Relaxed structures: I-4 ZnIn2Se4(100) on I4/mmm K2MgH4(001)

1 cell of ZnIn2Se4(100) on 4 of K2MgH4(001), with [010] along [1-10]; the film is strained by −1.2% and −2.4% in the plane and +2.1% along its normal. The learned potential PET-MAD placed the film on the substrate, for up to three pairs of terminations. DFT then relaxed up to 6 Å on each side of the interface, with the rest of the substrate held and the rest of the film rigid, and the same atoms of each slab alone.

The strained slab of I-4 ZnIn2Se4(100) alone (16 In, 32 Se and 8 Zn atoms), relaxed in r2SCAN+rVV10:
56
Lattice="3.9862 3.9862 0 -7.9723 7.9723 0 0 0 38.4" pbc="T T F"
Se -2.211 3.86 7.263
Se -2.53 8.075 7.306
In -0.395 8.085 8.598
In -0.87 4.111 9.332
Zn -3.761 7.96 9.258
Se -4.269 10.117 10.261
Se -0.357 1.81 10.374
Se -4.07 5.954 10.506
Se -0.349 6.217 10.599
In 1.72 2.021 11.926
Zn 1.699 5.993 11.917
In -2.247 9.99 11.911
Se -2.268 4.131 13.179
Se -2.374 7.795 13.304
Se 1.915 4.112 13.443
Se -6.389 7.99 13.566
In -0.275 4.008 14.824
Zn -4.283 8.004 14.825
In -0.284 8 14.835
Se -4.268 10.102 16.093
Se -0.377 1.828 16.219
Se -4.064 6.105 16.356
Se -0.41 5.997 16.48
In 1.709 2.021 17.748
Zn 1.696 6.011 17.739
In -2.268 9.987 17.738
Se -2.275 4.122 19.007
Se -2.369 7.807 19.133
Se 1.915 4.112 19.27
Se -6.389 7.99 19.393
In -0.275 4.008 20.651
Zn -4.283 8.004 20.652
In -0.284 8 20.662
Se -4.268 10.102 21.921
Se -0.377 1.828 22.046
Se -4.064 6.105 22.184
Se -0.41 5.997 22.307
In 1.709 2.021 23.576
Zn 1.696 6.011 23.566
In -2.268 9.987 23.565
Se -2.275 4.122 24.834
Se -2.369 7.807 24.96
Se 1.915 4.112 25.097
Se -6.389 7.99 25.221
In -0.284 3.982 26.482
Zn -4.261 8.011 26.476
In -0.285 7.986 26.48
Se -4.48 10.059 27.798
Se -0.258 1.828 27.902
Se -4.051 6.084 28.023
Se -0.425 6 28.137
In -6.348 6.583 29.063
Zn 1.72 5.508 29.151
In 1.618 2.126 29.779
Se 1.645 4.255 31.09
Se -6.128 7.927 31.134
